Relaxed structures: Fd-3m MgIn2S4(100) on P-3m1 AgScSe2(10-14)

2 cells of MgIn2S4(100) on 2 of AgScSe2(10-14), with [011] along [1-210]; the film is strained by +2.1% and −1.6% in the plane and −0.4% along its normal. The learned potential PET-MAD placed the film on the substrate, for up to three pairs of terminations. DFT then relaxed up to 6 Å on each side of the interface, with the rest of the substrate held and the rest of the film rigid, and the same atoms of each slab alone.

The interface (30 Ag, 28 In, 14 Mg, 56 S, 30 Sc and 60 Se atoms), relaxed in r2SCAN+rVV10:
218
Lattice="7.7702 0 0 0 14.9856 0 0 0 56" pbc="T T F"
Se 1.944 11.603 6.713
Se 5.829 11.603 6.713
Sc 0.001 10.142 7.742
Sc 3.885 10.142 7.742
Ag 0.006 2.417 7.816
Ag 3.891 2.417 7.816
Se 0 14.815 8.064
Se 3.885 14.815 8.064
Se 1.941 8.29 8.315
Se 5.826 8.29 8.315
Sc 1.942 13.129 8.848
Sc 5.827 13.129 8.848
Ag 1.939 5.838 9.181
Ag 5.824 5.838 9.181
Se 1.945 3.062 9.5
Se 5.83 3.062 9.5
Se 0.002 11.535 9.964
Se 3.887 11.535 9.964
Ag 3.879 8.644 10.403
Ag 7.764 8.644 10.403
Sc 3.882 1.131 10.464
Sc 7.767 1.131 10.464
Se 3.884 5.879 11.154
Se 7.769 5.879 11.154
Se 1.942 14.543 11.32
Se 5.827 14.543 11.32
Sc 1.941 4.234 12.01
Sc 5.826 4.234 12.01
Ag 1.943 11.706 11.984
Ag 5.828 11.706 11.984
Se 1.942 8.931 12.547
Se 5.828 8.931 12.547
Se 0 2.542 12.843
Se 3.885 2.542 12.843
Sc 0 7.247 13.435
Sc 3.885 7.247 13.435
Ag 0 14.74 13.435
Ag 3.885 14.74 13.435
Se 0 11.952 14.027
Se 3.885 11.952 14.027
Se 1.942 5.564 14.323
Se 5.828 5.564 14.323
Ag 1.942 2.776 14.915
Ag 5.828 2.776 14.915
Sc 1.942 10.269 14.915
Sc 5.828 10.269 14.915
Se 1.942 14.974 15.507
Se 5.828 14.974 15.507
Se 0 8.585 15.803
Se 3.885 8.585 15.803
Ag 0 5.798 16.395
Ag 3.885 5.798 16.395
Sc 0 13.291 16.395
Sc 3.885 13.291 16.395
Se 0 3.01 16.987
Se 3.885 3.01 16.987
Se 1.942 11.607 17.283
Se 5.828 11.607 17.283
Sc 1.942 1.327 17.875
Sc 5.828 1.327 17.875
Ag 1.942 8.819 17.875
Ag 5.828 8.819 17.875
Se 1.942 6.032 18.467
Se 5.828 6.032 18.467
Se 0 14.629 18.762
Se 3.885 14.629 18.762
Sc 0 4.348 19.355
Sc 3.885 4.348 19.355
Ag 0 11.841 19.355
Ag 3.885 11.841 19.355
Se 0 9.054 19.947
Se 3.885 9.054 19.947
Se 1.942 2.665 20.242
Se 5.828 2.665 20.242
Sc 1.942 7.37 20.834
Sc 5.828 7.37 20.834
Ag 1.942 14.863 20.834
Ag 5.828 14.863 20.834
Se 1.942 12.075 21.426
Se 5.828 12.075 21.426
Se 0 5.687 21.722
Se 3.885 5.687 21.722
Ag 0 2.899 22.314
Ag 3.885 2.899 22.314
Sc 0 10.392 22.314
Sc 3.885 10.392 22.314
Se 0 0.111 22.906
Se 3.885 0.111 22.906
Se 1.942 8.708 23.202
Se 5.828 8.708 23.202
Sc 1.937 13.39 23.748
Ag 1.97 5.902 23.812
Ag 5.822 5.915 23.784
Sc 5.832 13.422 23.801
Se 1.986 3.063 24.409
Se 5.814 3.064 24.397
Se 7.758 11.747 24.648
Se 3.887 11.754 24.641
Ag 3.91 8.921 25.234
Ag 7.674 8.887 25.233
Sc 3.911 1.411 25.347
Sc 0.006 1.456 25.279
Se 7.768 6.126 25.819
Se 3.945 6.116 25.869
Se 1.937 14.627 26.271
Se 5.852 14.645 26.281
Sc 5.85 4.422 26.712
Ag 5.772 11.814 26.699
Ag 1.96 11.93 26.662
Sc 1.99 4.518 26.807
Se 1.86 9.363 27.138
Se 5.777 9.21 27.269
Se 0.041 2.932 27.513
Se 3.905 2.751 27.717
Sc 0.089 7.611 28.082
Sc 3.65 7.752 28.056
Ag 0.194 0.299 28.154
Ag 3.488 0.275 28.449
Se 1.999 5.976 29.037
Se 6.08 5.632 29.301
S 3.984 13.2 29.833
S 0.036 9.046 30.231
S 3.783 9.191 30.188
In 5.419 0.036 30.441
S 7.412 1.264 30.389
In 5.754 7.828 30.657
Mg 6.967 3.638 30.941
Mg 7.223 10.797 31.641
S 1.598 14.729 32.467
S 4.914 3.529 32.598
S 1.495 7.176 32.573
In 3.156 9.076 32.647
In 3.405 12.979 32.57
S 1.327 3.567 32.676
S 1.559 11.134 32.757
S 5.142 11.071 32.797
In 3.087 1.663 32.919
In 3.186 5.42 32.866
S 5.12 14.903 32.927
S 5.165 7.205 32.964
Mg 7.403 14.807 33.971
Mg 7.371 7.297 34.097
S 3.304 9.285 35.295
S 3.345 12.844 35.315
S 3.241 1.842 35.421
S 7.174 1.793 35.437
In 5.235 3.535 35.372
In 1.283 3.583 35.387
S 3.289 5.267 35.414
S 7.238 9.328 35.45
In 1.424 11.108 35.405
In 5.249 11.072 35.387
S 7.151 5.304 35.472
S 7.231 12.846 35.458
Mg 3.314 7.306 36.763
Mg 3.314 14.798 36.763
S 1.261 3.558 38.015
S 5.367 3.559 38.015
S 1.261 11.051 38.015
S 5.367 11.052 38.015
In 7.198 1.686 38.078
In 7.2 5.431 38.079
S 1.259 7.306 38.14
S 5.368 7.305 38.139
In 7.198 9.179 38.078
In 7.2 12.924 38.079
S 1.259 14.798 38.14
S 5.368 14.797 38.139
Mg 3.314 3.559 39.394
Mg 3.314 11.052 39.394
S 7.196 1.569 40.696
S 7.201 5.548 40.694
S 7.196 9.062 40.696
S 7.201 13.041 40.694
S 3.312 1.569 40.821
S 3.315 5.548 40.822
In 1.371 7.306 40.758
In 5.256 7.305 40.757
S 3.312 9.062 40.821
S 3.315 13.041 40.822
In 1.371 14.799 40.758
In 5.256 14.798 40.757
Mg 7.199 3.559 42.123
Mg 7.199 11.052 42.123
S 1.566 3.603 43.28
S 1.566 11.096 43.28
S 1.542 7.291 43.368
S 5.174 7.326 43.368
S 1.542 14.784 43.368
S 5.174 14.819 43.368
In 3.373 1.713 43.45
In 3.404 5.462 43.452
In 3.373 9.206 43.45
In 3.404 12.955 43.452
S 5.197 3.595 43.644
S 5.197 11.087 43.644
Mg 7.227 7.102 44.68
Mg 7.227 14.595 44.68
In 1.334 3.625 45.761
In 1.334 11.118 45.761
S 7.3 1.741 45.944
S 7.3 9.234 45.944
S 3.188 1.849 46.022
S 3.188 9.342 46.022
S 3.285 5.36 46.12
S 3.285 12.853 46.12
In 5.323 3.616 46.344
In 5.323 11.109 46.344
S 7.366 5.331 46.362
S 7.366 12.823 46.362
Mg 2.127 7.349 47.093
Mg 2.127 14.842 47.093
In 7.209 1.575 48.482
In 7.209 9.068 48.482
S 5.372 3.023 48.781
S 5.372 10.516 48.781
S 1.259 0.348 49.251
S 1.259 7.841 49.251

The strained slab of Fd-3m MgIn2S4(100) alone (28 In, 14 Mg and 56 S atoms), relaxed in r2SCAN+rVV10:
98
Lattice="7.7702 0 0 0 14.9856 0 0 0 33.6" pbc="T T F"
S 6.724 1.616 6.958
S 6.723 9.11 6.96
S 3.871 5.595 7.37
S 3.872 13.088 7.369
In 5.378 7.368 7.696
In 5.379 14.861 7.695
Mg 7.117 2.652 9.046
Mg 7.117 10.142 9.049
In 3.281 5.475 9.812
S 1.521 7.391 9.848
In 3.282 12.969 9.812
S 1.521 14.885 9.848
S 1.455 3.529 10.077
S 1.456 11.023 10.077
S 5.05 3.461 10.176
S 5.216 7.37 10.241
S 5.049 10.954 10.177
S 5.217 14.864 10.24
In 3.241 1.605 10.43
In 3.241 9.098 10.43
Mg 7.415 7.326 11.445
Mg 7.415 14.821 11.444
S 3.28 5.377 12.581
S 3.28 12.869 12.582
S 7.215 1.845 12.832
In 5.224 3.625 12.768
In 1.347 3.652 12.758
S 7.181 5.355 12.843
S 7.215 9.336 12.832
In 1.346 11.144 12.759
In 5.225 11.117 12.768
S 7.181 12.85 12.842
S 3.272 1.865 12.906
S 3.272 9.358 12.906
Mg 3.315 7.292 14.143
Mg 3.315 14.785 14.143
S 1.262 3.545 15.394
S 5.367 3.545 15.394
S 1.262 11.037 15.394
S 5.367 11.038 15.394
In 7.199 1.673 15.457
In 7.201 5.417 15.458
S 1.26 7.292 15.519
S 5.369 7.291 15.519
In 7.199 9.166 15.457
In 7.201 12.91 15.458
S 1.26 14.785 15.519
S 5.369 14.784 15.519
Mg 3.315 3.546 16.773
Mg 3.315 11.039 16.773
S 7.197 1.556 18.075
S 7.202 5.535 18.073
In 1.371 7.293 18.137
In 5.257 7.292 18.137
S 7.197 9.049 18.075
S 7.202 13.027 18.073
In 1.371 14.785 18.137
In 5.257 14.784 18.137
S 3.312 1.556 18.201
S 3.316 5.535 18.202
S 3.312 9.049 18.201
S 3.316 13.027 18.202
Mg 7.2 3.546 19.503
Mg 7.2 11.039 19.503
S 1.567 3.59 20.66
S 1.542 7.278 20.747
S 5.174 7.313 20.748
S 1.567 11.083 20.66
S 1.542 14.771 20.747
S 5.174 14.806 20.748
In 3.374 1.7 20.83
In 3.405 5.449 20.831
In 3.374 9.192 20.83
In 3.405 12.942 20.831
S 5.198 3.581 21.023
S 5.198 11.074 21.023
Mg 7.228 7.089 22.06
Mg 7.228 14.582 22.06
In 1.335 3.612 23.14
In 1.335 11.105 23.14
S 7.301 1.728 23.323
S 7.301 9.22 23.323
S 3.189 1.836 23.401
S 3.189 9.328 23.401
S 3.286 5.347 23.5
S 3.286 12.84 23.5
In 5.324 3.603 23.723
S 7.367 5.317 23.741
In 5.324 11.096 23.723
S 7.367 12.81 23.741
Mg 2.128 7.336 24.473
Mg 2.128 14.828 24.473
In 7.21 1.562 25.862
In 7.21 9.055 25.862
S 5.373 3.01 26.16
S 5.373 10.503 26.16
S 1.26 0.335 26.63
S 1.26 7.828 26.63
